Relaxed structures from a DFT study of a Ga dangling bond (backed by three N) near the interface of Al2O3 on Al0.25Ga0.75N(0001)

They can include metastable forms and reference structures, such as a clean host or a free molecule. Learned potentials proposed many of the starting structures, and made any amorphous part.

A reaction's end (Al71FGa56H4N75O79, net moment 1 μB), relaxed in r2SCAN:
286
Lattice="11.4785 0 0 -0.4415 11.47 0 -0.3357 -0.4538 23.5157" pbc="T T T"
N 3.491 0.889 0.021
N 5.576 3.179 0.045
N 2.527 4.002 0.124
N 10.946 4.797 0.113
N 7.841 5.496 0.069
N 0.799 10.094 0.065
N 0.354 1.685 0.198
N 8.72 2.398 0.151
N 4.708 6.292 0.205
N 6.918 8.594 0.188
N 6.534 0.165 0.318
N 1.732 7.084 0.277
N 10.038 7.845 0.326
N 3.944 9.329 0.258
N 9.111 10.922 0.333
Al 5.173 1.461 0.729
Ga 2.18 2.182 0.722
Ga 10.471 3.009 0.746
Ga 7.347 3.721 0.685
Ga 4.321 4.466 0.766
Ga 1.217 5.256 0.801
Ga 9.568 6.001 0.807
Ga 6.536 6.763 0.779
Al 3.484 7.574 0.845
Ga 0.352 8.355 0.849
Ga 2.563 10.626 0.76
Ga 10.954 11.342 0.805
Al 8.281 0.721 0.88
Ga 8.664 9.093 0.9
Al 5.662 9.838 0.859
N 5.168 1.397 2.675
N 2.151 2.174 2.7
N 10.512 2.975 2.704
N 7.395 3.731 2.69
N 4.311 4.496 2.728
N 6.518 6.805 2.736
N 3.394 7.565 2.734
N 5.657 9.899 2.748
N 2.549 10.674 2.723
N 8.236 0.688 2.761
N 1.236 5.31 2.756
N 9.609 6.02 2.762
N 0.391 8.312 2.792
N 8.721 9.096 2.818
N 10.945 11.376 2.751
Al 6.499 0.19 3.341
Al 3.44 0.937 3.335
Ga 0.364 1.704 3.348
Ga 5.634 3.199 3.315
Ga 2.544 3.982 3.339
Ga 3.866 9.37 3.346
Ga 8.732 2.481 3.351
Ga 10.947 4.754 3.373
Ga 7.829 5.509 3.352
Ga 4.748 6.289 3.35
Al 1.679 7.051 3.373
Ga 10.067 7.812 3.379
Ga 6.947 8.585 3.403
Ga 0.806 10.12 3.394
Ga 9.16 10.898 3.39
N 6.521 0.188 5.247
N 3.406 0.904 5.256
N 0.315 1.73 5.308
N 8.784 2.485 5.316
N 5.641 3.221 5.276
N 2.542 3.985 5.295
N 10.929 4.718 5.334
N 7.811 5.558 5.306
N 4.794 6.324 5.31
N 1.665 7.046 5.272
N 10.035 7.848 5.332
N 3.84 9.397 5.301
N 0.827 10.135 5.342
N 9.171 10.849 5.349
N 6.987 8.572 5.357
Ga 8.285 0.691 5.925
Ga 5.174 1.44 5.901
Ga 2.099 2.201 5.942
Al 10.512 2.97 5.934
Ga 7.41 3.749 5.901
Ga 4.318 4.516 5.887
Ga 1.224 5.266 5.945
Ga 9.606 6.035 5.915
Al 6.529 6.816 5.906
Ga 3.428 7.591 5.914
Ga 0.347 8.336 5.935
Al 8.734 9.092 5.925
Ga 5.631 9.876 5.915
Al 2.552 10.641 5.926
Ga -0.086 -0.072 5.953
N 10.514 2.923 7.842
N 7.433 3.723 7.85
N 4.273 4.507 7.829
N 6.535 6.823 7.795
N 8.755 9.105 7.823
N 2.571 10.62 7.829
N -0.051 -0.039 7.915
N 8.29 0.723 7.903
N 5.162 1.457 7.859
N 2.063 2.239 7.922
N 1.259 5.241 7.92
N 9.621 6.024 7.859
N 3.436 7.638 7.867
N 0.351 8.33 7.885
N 5.587 9.889 7.871
Al 8.759 2.498 8.419
Ga 5.632 3.251 8.438
Ga 4.76 6.312 8.411
Ga 6.965 8.627 8.443
Ga 6.493 0.203 8.495
Ga 3.395 0.934 8.518
Al 0.335 1.703 8.539
Al 2.576 3.982 8.477
Ga 10.918 4.738 8.499
Ga 7.841 5.538 8.463
Ga 1.683 7.068 8.506
Ga 10.063 7.803 8.506
Al 3.856 9.389 8.478
Ga 0.813 10.107 8.541
Ga 9.212 10.881 8.478
N 8.793 2.537 10.294
N 4.77 6.294 10.329
N 5.608 3.283 10.373
N 2.657 3.993 10.385
N 7.815 5.552 10.411
N 6.941 8.711 10.378
N 3.86 9.431 10.376
N 9.218 10.89 10.444
N 6.481 0.227 10.506
N 3.375 0.903 10.49
N 0.305 1.694 10.488
N 10.892 4.722 10.467
N 1.698 7.052 10.478
N 10.065 7.779 10.452
N 0.85 10.065 10.507
Ga 8.313 0.741 10.817
Ga 7.403 3.741 10.937
Ga 1.247 5.222 10.893
Al 10.479 2.961 11.05
Al 4.386 4.577 10.98
Ga 6.505 6.872 10.961
Ga 3.498 7.606 10.986
Ga 8.745 9.111 11.012
Al 5.6 9.909 11.004
Ga 5.118 1.543 11.055
Ga 2.085 2.247 11.075
Al 2.554 10.613 11.127
Ga -0.056 -0.162 11.204
Ga 9.548 6.022 11.165
Ga 0.343 8.274 11.152
F 8.772 1.122 12.566
O 4.752 4.767 12.732
O 1.208 5.026 12.722
O 6.6 7.338 12.726
O 5.317 9.881 12.738
O 7.326 3.35 12.757
O 3.864 7.45 12.789
O 9.06 8.962 12.832
O 4.723 2.032 12.871
O 10.463 3.04 12.859
O 2.59 10.793 12.925
O 1.869 2.445 12.987
O 9.014 6.113 12.985
O -0.245 10.725 12.995
O 0.233 7.889 13.052
Al 5.693 3.399 13.625
Al 8.16 7.633 13.569
H 7.254 10.793 13.598
Al 8.799 2.71 13.686
Al 0.524 3.607 13.681
Al 5.311 8.253 13.713
Al 3.97 5.991 13.819
Al 0.84 6.392 13.792
Al 4.16 10.712 13.85
Al 3.301 2.196 14.007
Al 10.565 9.194 13.963
Al 1.123 11.178 14.203
O -0.35 5.328 14.585
O 2.394 6.186 14.679
O 5.51 0.387 14.848
O 4.095 3.612 14.828
Al 9.331 5.653 14.757
O 6.953 8.526 14.767
O 8.682 1.326 14.877
O 5.096 6.739 14.923
O 4.234 9.279 14.877
O 3.057 0.723 15.019
O 8.994 3.909 14.97
O 9.612 7.577 14.975
O 0.403 0.809 15.071
O 6.598 2.899 15.114
O 0.746 9.665 15.134
O 9.458 10.173 15.151
Al 10.15 0.419 15.366
O 0.881 3.35 15.415
Al 7.007 1.08 15.492
O 7.528 5.827 15.489
Al 7.97 9.523 15.866
Al 6.508 7.192 16.018
Al 7.508 4.108 16.139
Al -0.111 4.729 16.334
Al 4.483 0.753 16.377
Al 2.342 6.355 16.445
O 7.214 10.958 16.471
Al 0.571 1.919 16.573
Al 4.354 3.887 16.575
Al 4.028 9.021 16.571
O 9.743 5.657 16.792
O 2.504 8.103 16.754
Al 0.988 9.124 16.784
O 10.38 1.188 16.91
O 0.723 6.139 16.892
Al 9.656 7.447 16.89
O 7.987 8.124 16.978
O 6.119 1.324 17.083
O 3.809 2.292 17.12
O 5.934 4.446 17.22
O 5.306 7.929 17.226
O 3.266 5.125 17.305
O 10.805 8.769 17.296
O 3.933 10.653 17.31
O -0.212 3.393 17.55
O 8.488 3.678 17.639
Al 7.141 0.282 17.973
O 1.538 1.328 18.016
Al 9.608 2.366 17.963
O 1.563 9.81 18.378
Al 9.075 5.227 18.539
O 8.468 1.108 18.677
Al 3.256 2.234 18.802
O 9.725 7.091 18.843
Al 5.064 7.574 18.949
Al 5.889 4.541 19.038
Al 10.274 9.203 18.967
Al 1.52 -0.084 19.121
O 5.886 10.693 19.123
O 2.098 3.592 19.216
Al 2.924 5.217 19.249
O 8.677 10.01 19.2
Al 4.074 10.563 19.23
O -0.632 10.913 19.205
Al 0.272 3.356 19.341
O 4.648 5.913 19.319
O 3.736 8.721 19.272
O 1.683 6.555 19.362
O 3.405 0.529 19.485
O 10.547 2.062 19.506
O 4.784 3.19 19.526
O 10.637 4.829 19.493
Al 1.937 8.358 19.528
Al 9.844 0.386 19.564
O 7.529 5.104 19.567
Al -0.189 6.562 19.683
Al 7.107 9.589 19.726
O 6.494 7.997 19.81
O 0.108 8.417 19.949
O 1.581 -0.342 21.032
O 6.702 1.982 21.223
O 0.541 3.521 21.226
O 3.035 5.038 21.18
O 3.974 10.523 21.204
O 9.285 0.516 21.294
O 2.036 8.582 21.35
O 3.401 2.206 21.438
Al 5.218 2.85 21.408
O 5.789 4.671 21.428
O 8.924 3.759 21.474
Al 7.584 5.039 21.505
O 10.809 6.28 21.453
O 7.233 9.664 21.498
Al 3.182 0.379 21.554
O 8.013 6.834 21.604
O 4.815 7.555 21.603
O 10.016 9.191 21.625
Al 0.464 9.517 21.628
Al 10.583 4.458 21.709
Al 8.325 2.028 21.765
Al 2.232 3.554 21.756
Al 4.464 5.807 21.849
Al 6.618 7.984 21.757
Al 3.659 8.915 21.907
Al 9.623 7.452 22.013
Al 8.741 10.388 22.03
H 0.013 1.208 22.692
H 6.225 -0.305 22.807
H 1.362 6.652 22.771

A reaction's end (Al71FGa56H3N75O79), relaxed in r2SCAN:
285
Lattice="11.4785 0 0 -0.4415 11.47 0 -0.3357 -0.4538 23.5157" pbc="T T T"
N 3.49 0.885 0.019
N 5.576 3.175 0.044
N 8.72 2.394 0.149
N 2.527 3.998 0.123
N 10.946 4.793 0.113
N 7.841 5.492 0.068
N 0.799 10.09 0.064
N 0.354 1.681 0.197
N 4.708 6.287 0.205
N 6.918 8.589 0.187
N 6.533 0.161 0.316
N 1.732 7.08 0.277
N 10.037 7.841 0.326
N 3.943 9.325 0.257
N 9.111 10.918 0.332
Al 5.173 1.457 0.727
Ga 2.18 2.178 0.721
Ga 10.471 3.005 0.745
Ga 7.347 3.717 0.684
Ga 4.32 4.462 0.765
Ga 1.216 5.253 0.8
Ga 9.567 5.997 0.806
Ga 6.536 6.759 0.779
Al 3.483 7.57 0.845
Ga 0.351 8.351 0.849
Ga 2.562 10.622 0.758
Ga 10.954 11.338 0.805
Al 8.281 0.717 0.879
Ga 8.664 9.089 0.899
Al 5.662 9.834 0.858
N 5.168 1.393 2.674
N 2.15 2.171 2.698
N 10.511 2.972 2.703
N 7.394 3.728 2.688
N 4.311 4.492 2.727
N 6.518 6.801 2.736
N 3.393 7.561 2.733
N 5.656 9.895 2.747
N 2.548 10.671 2.722
N 10.945 11.373 2.75
N 8.236 0.685 2.76
N 1.236 5.307 2.755
N 9.608 6.016 2.762
N 0.39 8.309 2.792
N 8.721 9.093 2.817
Al 6.499 0.186 3.34
Al 3.439 0.934 3.334
Ga 0.363 1.701 3.347
Ga 5.633 3.195 3.314
Ga 2.544 3.978 3.339
Ga 4.748 6.285 3.35
Ga 3.865 9.366 3.345
Ga 8.731 2.478 3.35
Ga 10.947 4.75 3.373
Ga 7.828 5.506 3.352
Al 1.679 7.047 3.372
Ga 10.066 7.809 3.378
Ga 6.947 8.582 3.402
Ga 0.805 10.117 3.393
Ga 9.159 10.894 3.39
N 6.52 0.185 5.245
N 3.404 0.901 5.253
N 0.314 1.727 5.307
N 8.783 2.482 5.315
N 5.64 3.219 5.274
N 2.541 3.982 5.294
N 10.928 4.714 5.334
N 7.81 5.554 5.306
N 4.793 6.321 5.309
N 1.664 7.043 5.271
N 10.034 7.845 5.331
N 3.838 9.393 5.299
N 0.826 10.132 5.341
N 9.17 10.846 5.348
N 6.987 8.569 5.356
Ga 8.284 0.688 5.924
Ga 5.172 1.437 5.898
Ga 2.098 2.198 5.941
Al 10.51 2.967 5.935
Ga 7.409 3.745 5.901
Ga 4.317 4.513 5.886
Ga 1.223 5.262 5.945
Ga 9.605 6.032 5.915
Al 6.528 6.813 5.905
Ga 3.428 7.587 5.914
Ga 0.347 8.333 5.935
Al 8.733 9.09 5.925
Ga 5.631 9.873 5.912
Al 2.551 10.638 5.925
Ga -0.087 -0.075 5.953
N 10.51 2.92 7.843
N 4.271 4.505 7.828
N 6.534 6.821 7.793
N 8.754 9.104 7.823
N 2.57 10.617 7.828
N -0.052 -0.042 7.915
N 8.289 0.721 7.901
N 5.159 1.456 7.854
N 2.061 2.236 7.92
N 7.433 3.72 7.851
N 1.257 5.238 7.921
N 9.62 6.022 7.859
N 3.435 7.635 7.867
N 0.35 8.326 7.885
N 5.585 9.885 7.866
Al 8.757 2.493 8.423
Ga 5.63 3.249 8.437
Ga 4.759 6.31 8.411
Ga 6.964 8.626 8.441
Ga 6.489 0.199 8.489
Ga 3.394 0.932 8.515
Al 0.334 1.7 8.538
Al 2.574 3.979 8.476
Ga 10.916 4.734 8.499
Ga 7.84 5.536 8.462
Ga 1.682 7.064 8.506
Ga 10.062 7.801 8.505
Al 3.856 9.387 8.477
Ga 0.813 10.104 8.54
Ga 9.211 10.88 8.48
N 8.788 2.529 10.302
N 4.77 6.292 10.329
N 5.606 3.283 10.372
N 2.655 3.99 10.384
N 7.814 5.552 10.408
N 6.941 8.711 10.376
N 3.862 9.43 10.376
N 9.217 10.893 10.449
N 6.472 0.224 10.489
N 3.372 0.901 10.487
N 0.304 1.692 10.486
N 10.887 4.715 10.469
N 1.697 7.046 10.48
N 10.064 7.778 10.451
N 0.851 10.061 10.507
Ga 8.3 0.734 10.817
Ga 7.399 3.743 10.938
Ga 1.243 5.216 10.892
Ga 5.117 1.54 11.049
Al 10.474 2.953 11.048
Al 4.382 4.575 10.981
Ga 6.505 6.873 10.961
Ga 3.499 7.607 10.982
Ga 8.745 9.111 11.012
Al 5.602 9.911 11.005
Ga 2.084 2.243 11.073
Al 2.556 10.611 11.125
Ga -0.053 -0.164 11.202
Ga 9.546 6.02 11.163
Ga 0.343 8.27 11.153
F 8.591 1.081 12.599
O 4.737 4.77 12.735
O 1.186 5.006 12.719
O 6.607 7.342 12.726
O 5.35 9.902 12.743
O 7.316 3.383 12.761
O 3.875 7.471 12.783
O 9.062 8.97 12.832
O 4.723 2.03 12.865
O 10.44 2.993 12.86
O 2.599 10.791 12.921
O 1.864 2.433 12.987
O 9.016 6.116 12.983
O -0.24 10.724 12.994
O 0.232 7.881 13.05
Al 5.685 3.401 13.627
Al 8.166 7.639 13.568
Al 8.767 2.698 13.693
Al 0.507 3.585 13.679
Al 5.326 8.272 13.707
Al 3.975 6.014 13.809
Al 0.832 6.378 13.788
Al 4.175 10.72 13.843
Al 3.302 2.188 14.002
Al 10.568 9.194 13.961
Al 1.131 11.172 14.202
O -0.359 5.315 14.581
O 2.396 6.183 14.663
O 5.526 0.388 14.847
O 4.104 3.592 14.83
Al 9.326 5.648 14.752
O 6.963 8.539 14.764
O 8.687 1.315 14.887
O 5.1 6.752 14.918
O 4.241 9.288 14.87
O 3.067 0.715 15.016
O 8.991 3.904 14.969
O 9.613 7.573 14.974
O 0.412 0.801 15.076
O 6.61 2.894 15.108
O 0.747 9.659 15.13
O 9.457 10.172 15.148
Al 10.158 0.416 15.369
O 0.876 3.343 15.412
Al 7.012 1.085 15.503
O 7.527 5.826 15.489
Al 7.979 9.52 15.875
Al 6.512 7.198 16.012
Al 7.509 4.107 16.139
Al -0.113 4.724 16.33
Al 4.488 0.75 16.373
Al 2.345 6.352 16.432
O 7.212 10.952 16.471
Al 0.575 1.915 16.575
Al 4.352 3.879 16.574
Al 4.032 9.021 16.563
O 2.51 8.1 16.745
O 9.743 5.651 16.793
Al 0.991 9.117 16.779
O 10.387 1.183 16.914
O 0.723 6.141 16.872
Al 9.661 7.44 16.888
O 7.99 8.118 16.979
O 6.122 1.324 17.089
O 3.809 2.284 17.121
O 5.934 4.437 17.217
O 5.31 7.932 17.222
O 3.263 5.121 17.297
O 10.807 8.765 17.294
O 3.937 10.65 17.309
O -0.209 3.391 17.55
O 8.489 3.673 17.639
Al 7.142 0.275 17.975
O 1.54 1.325 18.02
Al 9.609 2.362 17.962
O 1.564 9.804 18.374
Al 9.075 5.223 18.539
O 8.47 1.103 18.676
Al 3.257 2.228 18.803
O 9.727 7.087 18.842
Al 5.064 7.57 18.944
Al 5.889 4.536 19.035
Al 10.275 9.198 18.965
Al 1.522 -0.091 19.12
O 5.888 10.687 19.124
O 2.1 3.589 19.215
Al 2.923 5.215 19.244
O 8.677 10.004 19.197
Al 4.076 10.557 19.228
O -0.63 10.908 19.205
Al 0.273 3.352 19.341
O 4.648 5.909 19.312
O 3.737 8.716 19.272
O 1.68 6.551 19.355
O 3.407 0.523 19.485
O 10.548 2.06 19.506
O 4.785 3.186 19.525
O 10.637 4.825 19.494
Al 1.937 8.353 19.527
Al 9.846 0.382 19.563
O 7.528 5.1 19.565
Al -0.19 6.558 19.685
Al 7.108 9.582 19.724
O 6.494 7.991 19.808
O 0.108 8.413 19.949
O 1.583 -0.349 21.031
O 6.702 1.978 21.222
O 0.541 3.518 21.225
O 3.035 5.036 21.178
O 3.975 10.518 21.203
O 9.286 0.512 21.292
O 2.036 8.576 21.349
O 3.401 2.202 21.436
Al 5.218 2.846 21.407
O 5.788 4.668 21.428
O 8.924 3.755 21.474
Al 7.583 5.035 21.504
O 10.809 6.276 21.454
O 7.235 9.658 21.496
Al 3.183 0.374 21.553
O 8.013 6.83 21.603
O 4.816 7.55 21.602
O 10.017 9.186 21.625
Al 0.464 9.511 21.628
Al 10.583 4.454 21.708
Al 8.325 2.024 21.764
Al 2.233 3.551 21.755
Al 6.618 7.979 21.756
Al 4.463 5.803 21.85
Al 3.66 8.91 21.906
Al 9.623 7.448 22.013
Al 8.742 10.384 22.029
H 0.013 1.204 22.691
H 6.224 -0.309 22.806
H 1.362 6.648 22.771

A reaction's end (Al71FGa56H4N75O79, net moment 1 μB), relaxed in HSE06:
286
Lattice="11.4785 0 0 -0.4415 11.47 0 -0.3357 -0.4538 23.5157" pbc="T T T"
N 3.487 0.888 0.017
N 5.573 3.182 0.046
N 2.526 4 0.121
N 10.948 4.797 0.119
N 7.84 5.498 0.075
N 0.798 10.095 0.067
N 0.353 1.686 0.207
N 8.721 2.401 0.161
N 4.707 6.293 0.21
N 6.917 8.597 0.191
N 6.532 0.167 0.323
N 1.732 7.085 0.285
N 10.038 7.848 0.329
N 3.943 9.333 0.256
N 9.111 10.925 0.331
Al 5.17 1.461 0.731
Ga 2.18 2.182 0.728
Ga 7.345 3.722 0.694
Ga 10.473 3.009 0.757
Ga 4.315 4.467 0.771
Ga 1.219 5.258 0.806
Ga 9.569 6.004 0.811
Ga 6.535 6.767 0.785
Ga 2.562 10.627 0.763
Ga 10.952 11.343 0.812
Al 8.279 0.721 0.887
Al 3.483 7.578 0.852
Ga 0.352 8.357 0.857
Ga 8.663 9.096 0.903
Al 5.66 9.84 0.866
N 5.166 1.399 2.675
N 2.149 2.174 2.703
N 10.511 2.975 2.71
N 7.392 3.732 2.692
N 4.31 4.496 2.729
N 6.517 6.806 2.739
N 3.394 7.567 2.738
N 2.547 10.675 2.724
N 8.237 0.688 2.765
N 1.236 5.308 2.759
N 9.607 6.02 2.765
N 0.388 8.314 2.797
N 8.72 9.096 2.819
N 5.655 9.897 2.751
N 10.943 11.376 2.754
Al 6.498 0.189 3.343
Al 3.439 0.937 3.34
Ga 5.632 3.198 3.322
Ga 2.545 3.981 3.347
Ga 0.361 1.703 3.356
Ga 8.73 2.481 3.356
Ga 10.946 4.754 3.38
Ga 7.827 5.51 3.358
Ga 4.748 6.289 3.354
Al 1.677 7.051 3.376
Ga 10.063 7.813 3.386
Ga 6.948 8.586 3.409
Ga 3.864 9.373 3.352
Ga 0.804 10.123 3.401
Ga 9.159 10.895 3.397
N 6.52 0.188 5.244
N 3.405 0.905 5.258
N 0.312 1.728 5.314
N 8.781 2.485 5.316
N 5.64 3.22 5.279
N 2.542 3.984 5.298
N 10.926 4.716 5.338
N 7.809 5.555 5.31
N 4.793 6.322 5.31
N 1.663 7.044 5.274
N 10.032 7.848 5.336
N 3.838 9.397 5.303
N 0.822 10.137 5.346
N 9.17 10.848 5.35
N 6.986 8.573 5.36
Ga 8.284 0.689 5.93
Ga 5.176 1.435 5.907
Ga 2.096 2.199 5.947
Al 10.506 2.967 5.942
Ga 7.41 3.745 5.911
Ga 4.318 4.514 5.89
Ga 1.222 5.262 5.949
Ga 9.603 6.035 5.92
Al 6.528 6.816 5.911
Ga 3.428 7.59 5.914
Ga 0.346 8.337 5.938
Al 8.733 9.096 5.936
Ga 5.631 9.88 5.92
Al 2.549 10.641 5.927
Ga 11.386 -0.073 5.967
N 10.508 2.919 7.85
N 4.271 4.505 7.831
N 6.533 6.822 7.798
N 8.753 9.114 7.833
N 2.565 10.619 7.826
N -0.06 -0.04 7.926
N 8.288 0.722 7.892
N 5.165 1.453 7.861
N 2.063 2.236 7.924
N 7.432 3.718 7.859
N 1.254 5.237 7.923
N 9.62 6.023 7.86
N 3.434 7.632 7.864
N 0.35 8.328 7.886
N 5.588 9.892 7.869
Al 8.753 2.476 8.44
Ga 5.628 3.246 8.438
Ga 4.758 6.309 8.413
Ga 6.962 8.632 8.445
Ga 6.51 0.205 8.523
Ga 3.4 0.93 8.515
Al 0.333 1.701 8.542
Al 2.574 3.98 8.477
Ga 10.911 4.732 8.503
Ga 7.843 5.537 8.462
Ga 1.681 7.065 8.503
Ga 10.059 7.805 8.504
Al 3.856 9.389 8.466
Ga 0.808 10.106 8.541
Ga 9.193 10.9 8.515
N 8.789 2.545 10.311
N 4.769 6.288 10.333
N 5.605 3.282 10.375
N 2.655 3.99 10.387
N 7.813 5.562 10.41
N 10.065 7.77 10.447
N 6.94 8.713 10.38
N 3.848 9.421 10.355
N 6.481 0.222 10.499
N 3.374 0.9 10.487
N 0.309 1.695 10.494
N 10.889 4.72 10.473
N 1.696 7.042 10.474
N 0.848 10.057 10.509
N 9.212 10.899 10.473
Ga 7.402 3.747 10.908
Ga 1.243 5.216 10.888
Ga 5.133 1.524 11.034
Al 10.469 2.954 11.034
Al 4.383 4.571 10.983
Ga 6.503 6.881 10.951
Ga 3.495 7.606 10.973
Ga 8.748 9.118 11.015
Al 5.59 9.915 10.996
Ga 8.314 0.758 11.093
Ga 2.091 2.241 11.065
Ga 0.341 8.263 11.141
Al 2.554 10.607 11.112
Ga -0.06 -0.168 11.194
Ga 9.543 6.022 11.168
O 7.333 3.403 12.748
O 1.185 5.004 12.721
O 6.597 7.338 12.721
O 5.208 9.835 12.704
O 4.728 4.745 12.753
O 3.852 7.44 12.779
O 9.131 8.876 12.813
O 4.751 2.017 12.855
O 10.436 3.018 12.86
O 2.566 10.792 12.916
O 1.891 2.438 12.993
O 9.001 6.078 13.011
O 0.262 7.873 13.05
O -0.253 10.73 13.004
F 7.446 10.891 13.134
H 8.332 0.176 13.573
Al 5.696 3.382 13.626
Al 8.159 7.618 13.553
Al 8.781 2.872 13.693
Al 0.536 3.582 13.668
Al 5.299 8.263 13.69
Al 3.982 6.009 13.806
Al 0.851 6.374 13.79
Al 4.138 10.701 13.843
Al 10.59 9.166 13.942
Al 3.336 2.151 13.986
Al 1.143 11.14 14.19
O 8.708 1.22 14.482
O -0.353 5.349 14.598
O 2.409 6.151 14.675
O 5.527 0.374 14.82
Al 9.34 5.685 14.798
O 6.964 8.533 14.75
O 4.169 3.517 14.856
O 5.104 6.752 14.912
O 4.234 9.279 14.884
O 3.1 0.682 15.004
O 9.033 3.922 15.047
O 9.601 7.58 14.995
O 0.464 0.788 15.08
O 6.717 2.874 15.079
O 0.754 9.636 15.128
O 9.491 10.181 15.111
Al 10.207 0.427 15.244
Al 7.016 1.071 15.434
O 0.853 3.35 15.403
O 7.525 5.829 15.533
Al 8.006 9.531 15.813
Al 6.51 7.221 16.001
Al 7.509 4.119 16.182
Al -0.114 4.733 16.332
Al 4.497 0.736 16.36
Al 2.353 6.334 16.44
O 7.294 11.027 16.373
Al 0.551 1.934 16.555
Al 4.351 3.846 16.6
Al 4.025 9.009 16.572
O 10.276 1.325 16.723
O 2.509 8.084 16.75
O 9.747 5.676 16.814
Al 0.988 9.1 16.779
O 0.74 6.125 16.894
Al 9.642 7.462 16.905
O 6.143 1.312 17.036
O 7.988 8.175 16.972
O 3.814 2.253 17.149
O 5.935 4.394 17.232
O 5.31 7.925 17.225
O 3.271 5.099 17.304
O 10.805 8.766 17.303
O 3.946 10.645 17.304
O -0.203 3.405 17.557
O 8.49 3.697 17.671
Al 7.171 0.268 17.918
O 1.49 1.317 17.996
Al 9.611 2.382 17.951
O 1.56 9.799 18.366
O 8.494 1.088 18.634
Al 9.08 5.239 18.561
Al 3.281 2.235 18.835
O 9.721 7.099 18.857
Al 5.064 7.575 18.95
Al 10.277 9.205 18.973
Al 1.516 -0.088 19.099
Al 5.891 4.539 19.054
O 5.903 10.693 19.077
O 2.106 3.581 19.227
O 8.68 10.01 19.22
Al 4.08 10.562 19.215
O -0.64 10.919 19.18
Al 0.276 3.354 19.339
Al 2.925 5.213 19.254
O 4.649 5.911 19.308
O 3.738 8.723 19.263
O 1.684 6.556 19.368
O 3.392 0.52 19.469
O 10.55 2.054 19.476
O 4.791 3.19 19.539
O 10.641 4.832 19.501
Al 1.938 8.361 19.529
Al 9.839 0.385 19.571
O 7.526 5.114 19.579
Al -0.188 6.565 19.691
Al 7.105 9.596 19.73
O 6.486 8.009 19.816
O 0.11 8.42 19.955
O 1.576 -0.348 21.018
O 6.707 1.999 21.231
O 0.538 3.519 21.222
O 3.042 5.033 21.18
O 3.976 10.525 21.188
O 9.278 0.524 21.293
O 2.039 8.588 21.346
O 3.4 2.197 21.426
Al 5.221 2.854 21.433
O 5.787 4.677 21.432
O 8.926 3.763 21.482
Al 7.583 5.043 21.521
O 10.803 6.282 21.456
O 7.227 9.672 21.499
Al 3.175 0.37 21.55
O 8.009 6.841 21.611
O 4.812 7.555 21.603
O 10.016 9.195 21.627
Al 0.467 9.518 21.632
Al 10.584 4.461 21.716
Al 8.322 2.037 21.783
Al 2.233 3.55 21.752
Al 6.615 7.989 21.763
Al 4.462 5.809 21.859
Al 3.661 8.92 21.906
Al 9.621 7.457 22.018
Al 8.738 10.391 22.029
H 0.011 1.211 22.703
H 6.226 -0.307 22.815
H 1.366 6.657 22.782
